Relaxed crystal structures

Li4Al3Si3O12Cl (P-43n), relaxed in r2SCAN+rVV10:
{"group": "P-43n", "cell": {"a": 8.39}, "sites": [["Li", "8e", 0.1731, 0.1731, 0.1731], ["Al", "6c", 0.25, 0.5, 0], ["Si", "6d", 0.25, 0, 0.5], ["O", "24i", 0.0943, 0.3687, 0.6429], ["Cl", "2a", 0, 0, 0]]}

Na4Al3Si3O12Cl (P-43n), relaxed in r2SCAN+rVV10:
{"group": "P-43n", "cell": {"a": 8.835}, "sites": [["Na", "8e", 0.1762, 0.1762, 0.1762], ["Al", "6c", 0.25, 0.5, 0], ["Si", "6d", 0.25, 0, 0.5], ["O", "24i", 0.066, 0.3616, 0.6487], ["Cl", "2a", 0, 0, 0]]}

Li4Al3Si3O12Br (P-43n), relaxed in r2SCAN+rVV10:
{"group": "P-43n", "cell": {"a": 8.444}, "sites": [["Li", "8e", 0.1807, 0.1807, 0.1807], ["Al", "6c", 0.25, 0.5, 0], ["Si", "6d", 0.25, 0, 0.5], ["O", "24i", 0.0911, 0.3674, 0.644], ["Br", "2a", 0, 0, 0]]}

Na4Si3B3O12Cl (P-43n), relaxed in r2SCAN+rVV10:
{"group": "P-43n", "cell": {"a": 8.288}, "sites": [["Na", "8e", 0.1805, 0.1805, 0.1805], ["B", "6c", 0.25, 0.5, 0], ["Si", "6d", 0.25, 0, 0.5], ["O", "24i", 0.0502, 0.3467, 0.6402], ["Cl", "2a", 0, 0, 0]]}

K4Si3B3O12Cl (P-43n), relaxed in r2SCAN+rVV10:
{"group": "P-43n", "cell": {"a": 8.612}, "sites": [["K", "8e", 0.1885, 0.1885, 0.1885], ["B", "6c", 0.25, 0.5, 0], ["Si", "6d", 0.25, 0, 0.5], ["O", "24i", 0.0118, 0.3461, 0.6421], ["Cl", "2a", 0, 0, 0]]}

Mg4Be3Si3O13 (P-43n), relaxed in r2SCAN+rVV10:
{"group": "P-43n", "cell": {"a": 7.933}, "sites": [["Mg", "8e", 0.1499, 0.1499, 0.1499], ["Be", "6c", 0.25, 0.5, 0], ["Si", "6d", 0.25, 0, 0.5], ["O", "24i", 0.1032, 0.366, 0.6341], ["O", "2a", 0, 0, 0]]}

Mg7Si3O13 (P-43n), relaxed in r2SCAN+rVV10:
{"group": "P-43n", "cell": {"a": 8.312}, "sites": [["Mg", "8e", 0.1443, 0.1443, 0.1443], ["Mg", "6c", 0.25, 0.5, 0], ["Si", "6d", 0.25, 0, 0.5], ["O", "24i", 0.1212, 0.3906, 0.6413], ["O", "2a", 0, 0, 0]]}

Li4Ga3Si3O12Cl (P-43n), relaxed in r2SCAN+rVV10:
{"group": "P-43n", "cell": {"a": 8.456}, "sites": [["Li", "8e", 0.1698, 0.1698, 0.1698], ["Ga", "6c", 0.25, 0.5, 0], ["Si", "6d", 0.25, 0, 0.5], ["O", "24i", 0.1015, 0.3745, 0.6448], ["Cl", "2a", 0, 0, 0]]}
